Relaxed structures from a DFT study of cyclo[C(CH2CH3)(SiI3)CHCHCHCH] adsorbed on Si-terminated CoSi2(111)

They can include metastable forms and reference structures, such as a clean host or a free molecule. Learned potentials proposed many of the starting structures, and made any amorphous part.

A slab (C7Co48H9I3Si97), relaxed in rev-vdW-DF2 with the first 72 atoms held:
164
Lattice="13.1029 0 0 -6.5515 11.3475 0 0 0 30" pbc="T T F"
Si 4.368 0 6
Si 10.919 0 6
Si 1.092 1.891 6
Si 7.643 1.891 6
Si -2.184 3.783 6
Si 4.368 3.783 6
Si 1.092 5.674 6
Si 7.643 5.674 6
Si -2.184 7.565 6
Si 4.368 7.565 6
Si -5.46 9.456 6
Si 1.092 9.456 6
Co 2.184 0 6.772
Co 8.735 0 6.772
Co -1.092 1.891 6.772
Co 5.46 1.891 6.772
Co 2.184 3.783 6.772
Co 8.735 3.783 6.772
Co -1.092 5.674 6.772
Co 5.459 5.674 6.772
Co -4.368 7.565 6.772
Co 2.184 7.565 6.772
Co -1.092 9.456 6.772
Co 5.459 9.456 6.772
Si 0 0 7.544
Si 6.551 0 7.544
Si 3.276 1.891 7.544
Si 9.827 1.891 7.544
Si 0 3.783 7.544
Si 6.551 3.783 7.544
Si -3.276 5.674 7.544
Si 3.276 5.674 7.544
Si 0 7.565 7.544
Si 6.551 7.565 7.544
Si -3.276 9.456 7.544
Si 3.276 9.456 7.544
Si 2.184 0 9.088
Si 8.735 0 9.088
Si -1.092 1.891 9.088
Si 5.46 1.891 9.088
Si 2.184 3.783 9.088
Si 8.735 3.783 9.088
Si -1.092 5.674 9.088
Si 5.459 5.674 9.088
Si -4.368 7.565 9.088
Si 2.184 7.565 9.088
Si -1.092 9.456 9.088
Si 5.459 9.456 9.088
Co 0 0 9.861
Co 6.551 0 9.861
Co 3.276 1.891 9.861
Co 9.827 1.891 9.861
Co 0 3.783 9.861
Co 6.551 3.783 9.861
Co -3.276 5.674 9.861
Co 3.276 5.674 9.861
Co 0 7.565 9.861
Co 6.551 7.565 9.861
Co -3.276 9.456 9.861
Co 3.276 9.456 9.861
Si 4.368 0 10.633
Si 10.919 0 10.633
Si 1.092 1.891 10.633
Si 7.643 1.891 10.633
Si -2.184 3.783 10.633
Si 4.368 3.783 10.633
Si 1.092 5.674 10.633
Si 7.643 5.674 10.633
Si -2.184 7.565 10.633
Si 4.368 7.565 10.633
Si -5.46 9.456 10.633
Si 1.092 9.456 10.633
Si 3.274 1.887 12.186
Si 9.826 1.887 12.186
Si 0 3.778 12.187
Si 6.547 3.781 12.185
Si 3.273 5.666 12.187
Si 9.824 5.668 12.186
Si -0.004 7.556 12.186
Si 6.549 7.561 12.186
Si 3.273 9.449 12.186
Si -3.276 9.451 12.186
Si -6.549 11.343 12.185
Si -0.005 11.343 12.185
Co 1.091 1.887 12.94
Co 7.638 1.891 12.932
Co 4.366 3.776 12.941
Co 10.919 3.779 12.938
Co 1.091 5.669 12.942
Co 7.64 5.671 12.939
Co -2.188 7.556 12.938
Co 4.365 7.557 12.939
Co 1.086 9.447 12.935
Co -5.458 9.451 12.939
Co -2.188 11.345 12.939
Co 4.37 11.341 12.935
Si 5.458 1.885 13.728
Si 12.011 1.888 13.72
Si 2.184 3.778 13.727
Si 8.735 3.779 13.717
Si -1.092 5.67 13.728
Si 5.458 5.668 13.726
Si 2.183 7.56 13.726
Si 8.734 7.561 13.725
Si 5.459 9.449 13.716
Si -1.096 9.451 13.716
Si -4.37 11.344 13.726
Si 2.181 11.343 13.698
Si 7.643 1.896 15.246
Si 1.095 1.891 15.258
Si -2.18 3.783 15.255
Si 4.371 3.776 15.259
Si 1.094 5.672 15.261
Si 7.644 5.671 15.256
Si -2.186 7.56 15.255
Si 4.371 7.559 15.257
Si -5.456 9.454 15.256
Si 1.087 9.451 15.255
Si -2.189 11.346 15.256
Si 4.375 11.343 15.253
Co -1.09 1.889 16.021
Co 5.463 1.883 16.035
Co 2.187 3.779 16.03
Co 8.738 3.779 16.017
Co -1.091 5.67 16.033
Co 5.46 5.665 16.028
Co 2.186 7.565 16.031
Co 8.734 7.561 16.027
Co 5.463 9.449 16.014
Co -1.098 9.451 16.013
Co -4.37 11.345 16.03
Co 2.184 11.345 15.982
Si 3.276 1.886 16.72
Si 9.826 1.875 16.686
Si 0.002 3.778 16.718
Si 6.556 3.777 16.717
Si 3.277 5.67 16.717
Si 9.825 5.67 16.713
Si 0 7.564 16.713
Si 6.55 7.559 16.713
Si -3.276 9.452 16.714
Si 3.274 9.462 16.7
Si 0.01 11.339 16.693
Si 6.547 11.343 16.715
H 7.896 2.253 19.207
H 10.225 3.548 19.159
I 0.305 10.186 19.777
I 4.276 10.649 19.896
C 8.623 2.327 20.017
C 9.81 2.997 20.003
Si 2.189 11.171 21.099
C 10.446 2.868 21.3
H 6.752 3.972 21.306
H 6.271 1.499 21.393
C 8.429 1.71 21.363
H -1.687 3.29 21.56
C 7.057 1.935 22.031
C 9.646 2.135 22.122
C 6.771 3.422 22.258
H 5.795 3.549 22.746
H 7.537 3.881 22.899
H 7.027 1.394 22.99
H 9.833 1.869 23.16
I 2.194 10.001 23.282

A slab (C7Co48H9I3Si97), relaxed in rev-vdW-DF2 with the first 72 atoms held:
164
Lattice="13.1029 0 0 -6.5515 11.3475 0 0 0 30" pbc="T T F"
Si 4.368 0 6
Si 10.919 0 6
Si 1.092 1.891 6
Si 7.643 1.891 6
Si -2.184 3.783 6
Si 4.368 3.783 6
Si 1.092 5.674 6
Si 7.643 5.674 6
Si -2.184 7.565 6
Si 4.368 7.565 6
Si -5.46 9.456 6
Si 1.092 9.456 6
Co 2.184 0 6.772
Co 8.735 0 6.772
Co -1.092 1.891 6.772
Co 5.46 1.891 6.772
Co 2.184 3.783 6.772
Co 8.735 3.783 6.772
Co -1.092 5.674 6.772
Co 5.459 5.674 6.772
Co -4.368 7.565 6.772
Co 2.184 7.565 6.772
Co -1.092 9.456 6.772
Co 5.459 9.456 6.772
Si 0 0 7.544
Si 6.551 0 7.544
Si 3.276 1.891 7.544
Si 9.827 1.891 7.544
Si 0 3.783 7.544
Si 6.551 3.783 7.544
Si -3.276 5.674 7.544
Si 3.276 5.674 7.544
Si 0 7.565 7.544
Si 6.551 7.565 7.544
Si -3.276 9.456 7.544
Si 3.276 9.456 7.544
Si 2.184 0 9.088
Si 8.735 0 9.088
Si -1.092 1.891 9.088
Si 5.46 1.891 9.088
Si 2.184 3.783 9.088
Si 8.735 3.783 9.088
Si -1.092 5.674 9.088
Si 5.459 5.674 9.088
Si -4.368 7.565 9.088
Si 2.184 7.565 9.088
Si -1.092 9.456 9.088
Si 5.459 9.456 9.088
Co 0 0 9.861
Co 6.551 0 9.861
Co 3.276 1.891 9.861
Co 9.827 1.891 9.861
Co 0 3.783 9.861
Co 6.551 3.783 9.861
Co -3.276 5.674 9.861
Co 3.276 5.674 9.861
Co 0 7.565 9.861
Co 6.551 7.565 9.861
Co -3.276 9.456 9.861
Co 3.276 9.456 9.861
Si 4.368 0 10.633
Si 10.919 0 10.633
Si 1.092 1.891 10.633
Si 7.643 1.891 10.633
Si -2.184 3.783 10.633
Si 4.368 3.783 10.633
Si 1.092 5.674 10.633
Si 7.643 5.674 10.633
Si -2.184 7.565 10.633
Si 4.368 7.565 10.633
Si -5.46 9.456 10.633
Si 1.092 9.456 10.633
Si 3.273 1.888 12.186
Si 9.825 1.888 12.186
Si -0.001 3.779 12.187
Si 6.546 3.781 12.185
Si 3.273 5.667 12.187
Si 9.823 5.668 12.186
Si -0.005 7.556 12.186
Si 6.548 7.562 12.186
Si 3.273 9.45 12.186
Si -3.277 9.451 12.186
Si -6.55 11.343 12.186
Si -0.006 11.343 12.185
Co 1.09 1.888 12.94
Co 7.637 1.891 12.932
Co 4.365 3.777 12.941
Co 10.919 3.779 12.938
Co 1.09 5.669 12.942
Co 7.639 5.671 12.938
Co -2.189 7.557 12.937
Co 4.364 7.558 12.939
Co 1.085 9.448 12.936
Co 7.643 9.452 12.939
Co -2.189 11.345 12.939
Co 4.369 11.342 12.935
Si 5.457 1.886 13.728
Si 12.01 1.888 13.722
Si 2.183 3.778 13.727
Si 8.734 3.78 13.717
Si -1.093 5.67 13.727
Si 5.457 5.668 13.725
Si 2.182 7.561 13.726
Si 8.732 7.561 13.724
Si -1.097 9.452 13.714
Si 5.458 9.45 13.718
Si -4.371 11.344 13.726
Si 2.18 11.343 13.699
Si 7.642 1.897 15.246
Si 4.361 -0.001 15.256
Si 1.093 1.892 15.259
Si -2.182 3.783 15.255
Si 4.37 3.777 15.259
Si 1.093 5.672 15.261
Si 7.642 5.673 15.256
Si -2.188 7.56 15.254
Si 4.369 7.561 15.257
Si -5.458 9.456 15.257
Si 1.087 9.452 15.255
Si 4.373 11.344 15.254
Co 8.733 -0.001 15.984
Co -1.092 1.89 16.023
Co 5.462 1.883 16.036
Co 2.185 3.78 16.03
Co 8.736 3.78 16.016
Co -1.093 5.671 16.032
Co 5.458 5.667 16.028
Co 2.184 7.565 16.03
Co 8.732 7.562 16.027
Co -1.1 9.451 16.01
Co 5.461 9.45 16.017
Co -4.372 11.346 16.03
Si 3.275 1.886 16.72
Si 9.824 1.877 16.69
Si 0.001 3.779 16.719
Si 6.554 3.779 16.716
Si 3.276 5.671 16.717
Si 9.823 5.672 16.711
Si -0.001 7.564 16.711
Si 6.548 7.56 16.714
Si -3.277 9.453 16.713
Si 3.272 9.462 16.704
Si 0.008 11.34 16.692
Si 6.545 11.344 16.717
H 7.784 2.236 19.175
H 10.071 3.6 19.189
I 0.271 10.149 19.753
C 8.479 2.342 20.008
C 9.646 3.047 20.026
I 4.22 10.74 19.95
Si 2.095 11.201 21.109
H 6.512 3.935 21.234
H 6.112 1.448 21.314
C 10.243 2.949 21.344
C 8.261 1.73 21.353
H -1.913 3.404 21.631
C 6.862 1.911 21.975
C 9.439 2.199 22.146
C 6.521 3.388 22.188
H 5.527 3.486 22.646
H 7.252 3.875 22.849
H 6.819 1.372 22.935
H 9.6 1.948 23.193
I 2.094 10.043 23.299

A slab (C7Co48H9I3Si97), relaxed in rev-vdW-DF2 with the first 72 atoms held:
164
Lattice="13.1029 0 0 -6.5515 11.3475 0 0 0 30" pbc="T T F"
Si 4.368 0 6
Si 10.919 0 6
Si 1.092 1.891 6
Si 7.643 1.891 6
Si -2.184 3.783 6
Si 4.368 3.783 6
Si 1.092 5.674 6
Si 7.643 5.674 6
Si -2.184 7.565 6
Si 4.368 7.565 6
Si -5.46 9.456 6
Si 1.092 9.456 6
Co 2.184 0 6.772
Co 8.735 0 6.772
Co -1.092 1.891 6.772
Co 5.46 1.891 6.772
Co 2.184 3.783 6.772
Co 8.735 3.783 6.772
Co -1.092 5.674 6.772
Co 5.459 5.674 6.772
Co -4.368 7.565 6.772
Co 2.184 7.565 6.772
Co -1.092 9.456 6.772
Co 5.459 9.456 6.772
Si 0 0 7.544
Si 6.551 0 7.544
Si 3.276 1.891 7.544
Si 9.827 1.891 7.544
Si 0 3.783 7.544
Si 6.551 3.783 7.544
Si -3.276 5.674 7.544
Si 3.276 5.674 7.544
Si 0 7.565 7.544
Si 6.551 7.565 7.544
Si -3.276 9.456 7.544
Si 3.276 9.456 7.544
Si 2.184 0 9.088
Si 8.735 0 9.088
Si -1.092 1.891 9.088
Si 5.46 1.891 9.088
Si 2.184 3.783 9.088
Si 8.735 3.783 9.088
Si -1.092 5.674 9.088
Si 5.459 5.674 9.088
Si -4.368 7.565 9.088
Si 2.184 7.565 9.088
Si -1.092 9.456 9.088
Si 5.459 9.456 9.088
Co 0 0 9.861
Co 6.551 0 9.861
Co 3.276 1.891 9.861
Co 9.827 1.891 9.861
Co 0 3.783 9.861
Co 6.551 3.783 9.861
Co -3.276 5.674 9.861
Co 3.276 5.674 9.861
Co 0 7.565 9.861
Co 6.551 7.565 9.861
Co -3.276 9.456 9.861
Co 3.276 9.456 9.861
Si 4.368 0 10.633
Si 10.919 0 10.633
Si 1.092 1.891 10.633
Si 7.643 1.891 10.633
Si -2.184 3.783 10.633
Si 4.368 3.783 10.633
Si 1.092 5.674 10.633
Si 7.643 5.674 10.633
Si -2.184 7.565 10.633
Si 4.368 7.565 10.633
Si -5.46 9.456 10.633
Si 1.092 9.456 10.633
Si 3.273 1.887 12.186
Si 9.826 1.887 12.186
Si 0 3.778 12.187
Si 6.547 3.781 12.185
Si 3.273 5.666 12.187
Si 9.824 5.667 12.186
Si -0.004 7.556 12.186
Si 6.549 7.561 12.186
Si 3.273 9.449 12.186
Si -3.277 9.451 12.186
Si -6.549 11.343 12.186
Si -0.005 11.343 12.185
Co 1.091 1.887 12.94
Co 7.638 1.891 12.932
Co 4.366 3.776 12.941
Co 10.919 3.779 12.938
Co 1.091 5.669 12.942
Co 7.64 5.671 12.939
Co -2.188 7.556 12.937
Co 4.365 7.557 12.939
Co 1.086 9.447 12.935
Co 7.644 9.451 12.939
Co -2.188 11.345 12.939
Co 4.37 11.341 12.935
Si 5.458 1.885 13.728
Si 12.01 1.887 13.721
Si 2.183 3.778 13.727
Si 8.734 3.779 13.717
Si -1.093 5.67 13.728
Si 5.458 5.668 13.725
Si 2.183 7.56 13.726
Si 8.733 7.561 13.724
Si 5.459 9.449 13.717
Si -1.096 9.451 13.715
Si -4.37 11.344 13.726
Si 2.181 11.343 13.698
Si 7.643 1.896 15.246
Si 1.094 1.891 15.258
Si -2.181 3.783 15.255
Si 4.37 3.776 15.259
Si 1.094 5.671 15.261
Si 7.643 5.671 15.256
Si -2.187 7.559 15.254
Si 4.37 7.559 15.257
Si -5.457 9.454 15.256
Si 1.087 9.451 15.255
Si -2.189 11.346 15.256
Si 4.375 11.343 15.254
Co -1.091 1.889 16.022
Co 5.463 1.882 16.036
Co 2.186 3.779 16.03
Co 8.737 3.779 16.016
Co -1.091 5.67 16.033
Co 5.46 5.665 16.028
Co 2.186 7.564 16.03
Co 8.733 7.561 16.027
Co 5.462 9.449 16.015
Co -1.099 9.45 16.011
Co -4.371 11.345 16.03
Co 2.183 11.345 15.983
Si 3.276 1.886 16.72
Si 9.825 1.875 16.687
Si 0.002 3.778 16.718
Si 6.555 3.777 16.717
Si 3.277 5.67 16.717
Si 9.824 5.67 16.712
Si 0 7.563 16.712
Si 6.549 7.559 16.713
Si -3.277 9.452 16.713
Si 3.273 9.461 16.701
Si 0.009 11.339 16.693
Si 6.546 11.343 16.716
H 7.847 2.225 19.187
H 10.155 3.557 19.174
I 0.296 10.142 19.759
I 4.257 10.672 19.913
C 8.559 2.313 20.009
C 9.735 3.002 20.013
Si 2.151 11.161 21.097
H 6.199 1.445 21.348
C 10.352 2.885 21.32
H 6.633 3.924 21.261
C 8.353 1.695 21.353
H -1.792 3.323 21.595
C 6.967 1.897 21.997
C 9.551 2.14 22.13
C 6.651 3.378 22.215
H 5.665 3.489 22.689
H 7.399 3.855 22.864
H 6.931 1.357 22.957
H 9.725 1.88 23.172
I 2.155 9.995 23.282

A slab (C7Co48H9I3Si97), relaxed in rev-vdW-DF2 with the first 72 atoms held:
164
Lattice="13.1029 0 0 -6.5515 11.3475 0 0 0 30" pbc="T T F"
Si 4.368 0 6
Si 10.919 0 6
Si 1.092 1.891 6
Si 7.643 1.891 6
Si -2.184 3.783 6
Si 4.368 3.783 6
Si 1.092 5.674 6
Si 7.643 5.674 6
Si -2.184 7.565 6
Si 4.368 7.565 6
Si -5.46 9.456 6
Si 1.092 9.456 6
Co 2.184 0 6.772
Co 8.735 0 6.772
Co -1.092 1.891 6.772
Co 5.46 1.891 6.772
Co 2.184 3.783 6.772
Co 8.735 3.783 6.772
Co -1.092 5.674 6.772
Co 5.459 5.674 6.772
Co -4.368 7.565 6.772
Co 2.184 7.565 6.772
Co -1.092 9.456 6.772
Co 5.459 9.456 6.772
Si 0 0 7.544
Si 6.551 0 7.544
Si 3.276 1.891 7.544
Si 9.827 1.891 7.544
Si 0 3.783 7.544
Si 6.551 3.783 7.544
Si -3.276 5.674 7.544
Si 3.276 5.674 7.544
Si 0 7.565 7.544
Si 6.551 7.565 7.544
Si -3.276 9.456 7.544
Si 3.276 9.456 7.544
Si 2.184 0 9.088
Si 8.735 0 9.088
Si -1.092 1.891 9.088
Si 5.46 1.891 9.088
Si 2.184 3.783 9.088
Si 8.735 3.783 9.088
Si -1.092 5.674 9.088
Si 5.459 5.674 9.088
Si -4.368 7.565 9.088
Si 2.184 7.565 9.088
Si -1.092 9.456 9.088
Si 5.459 9.456 9.088
Co 0 0 9.861
Co 6.551 0 9.861
Co 3.276 1.891 9.861
Co 9.827 1.891 9.861
Co 0 3.783 9.861
Co 6.551 3.783 9.861
Co -3.276 5.674 9.861
Co 3.276 5.674 9.861
Co 0 7.565 9.861
Co 6.551 7.565 9.861
Co -3.276 9.456 9.861
Co 3.276 9.456 9.861
Si 4.368 0 10.633
Si 10.919 0 10.633
Si 1.092 1.891 10.633
Si 7.643 1.891 10.633
Si -2.184 3.783 10.633
Si 4.368 3.783 10.633
Si 1.092 5.674 10.633
Si 7.643 5.674 10.633
Si -2.184 7.565 10.633
Si 4.368 7.565 10.633
Si -5.46 9.456 10.633
Si 1.092 9.456 10.633
Si 3.274 1.888 12.186
Si 9.824 1.888 12.186
Si -0.005 3.781 12.185
Si 6.551 3.779 12.187
Si 3.272 5.668 12.185
Si 9.824 5.667 12.187
Si -0.003 7.562 12.186
Si 6.547 7.556 12.186
Si -3.279 9.449 12.186
Si 3.274 9.451 12.186
Si 0.002 11.343 12.186
Si 6.546 11.343 12.185
Co 1.086 1.891 12.932
Co 7.642 1.888 12.94
Co 4.367 3.779 12.938
Co 10.917 3.776 12.941
Co 1.088 5.671 12.938
Co 7.642 5.669 12.942
Co -2.187 7.558 12.939
Co 4.363 7.557 12.937
Co 7.637 9.448 12.935
Co 1.092 9.452 12.939
Co -2.182 11.342 12.935
Co 4.363 11.345 12.939
Si 5.458 1.888 13.721
Si 12.009 1.886 13.728
Si 2.182 3.78 13.716
Si 8.735 3.778 13.727
Si -1.094 5.668 13.725
Si 5.458 5.67 13.727
Si 2.181 7.561 13.724
Si 8.734 7.561 13.726
Si -1.093 9.45 13.718
Si 5.455 9.452 13.715
Si -4.371 11.343 13.699
Si 2.181 11.344 13.726
Si 1.091 1.897 15.246
Si 10.913 -0.001 15.256
Si 7.645 1.892 15.259
Si -2.182 3.777 15.259
Si 4.37 3.783 15.255
Si 1.091 5.673 15.256
Si 7.645 5.672 15.261
Si -2.182 7.56 15.257
Si 4.364 7.56 15.254
Si 1.093 9.455 15.257
Si 7.638 9.452 15.255
Si -2.178 11.344 15.254
Co 5.46 1.89 16.022
Co 12.014 1.883 16.036
Co 2.185 3.78 16.015
Co 8.737 3.779 16.03
Co -1.093 5.667 16.028
Co 5.459 5.671 16.032
Co -4.367 7.565 16.03
Co 2.181 7.562 16.027
Co -1.09 9.45 16.017
Co 5.452 9.451 16.011
Co -4.369 11.346 15.984
Co 2.18 11.346 16.03
Si 3.273 1.877 16.689
Si 9.827 1.886 16.72
Si 0.003 3.779 16.716
Si 6.552 3.779 16.718
Si 3.272 5.671 16.711
Si 9.827 5.671 16.717
Si -0.003 7.56 16.713
Si 6.551 7.564 16.711
Si -3.279 9.462 16.703
Si 3.274 9.453 16.713
Si -6.543 11.34 16.692
Si -0.006 11.344 16.717
H 1.244 2.234 19.168
H 3.532 3.599 19.176
I 6.839 10.145 19.748
I -2.314 10.737 19.941
C 1.944 2.339 19.999
C 3.11 3.044 20.014
Si -4.438 11.197 21.101
H -0.024 3.928 21.221
H -0.42 1.442 21.312
C 1.729 1.726 21.344
C 3.711 2.946 21.33
H 4.659 3.4 21.615
C 0.331 1.908 21.969
C 2.909 2.195 22.134
C -0.011 3.385 22.177
H -1.004 3.483 22.638
H 0.721 3.876 22.835
H 0.291 1.372 22.931
H 3.073 1.943 23.18
I -4.438 10.041 23.291
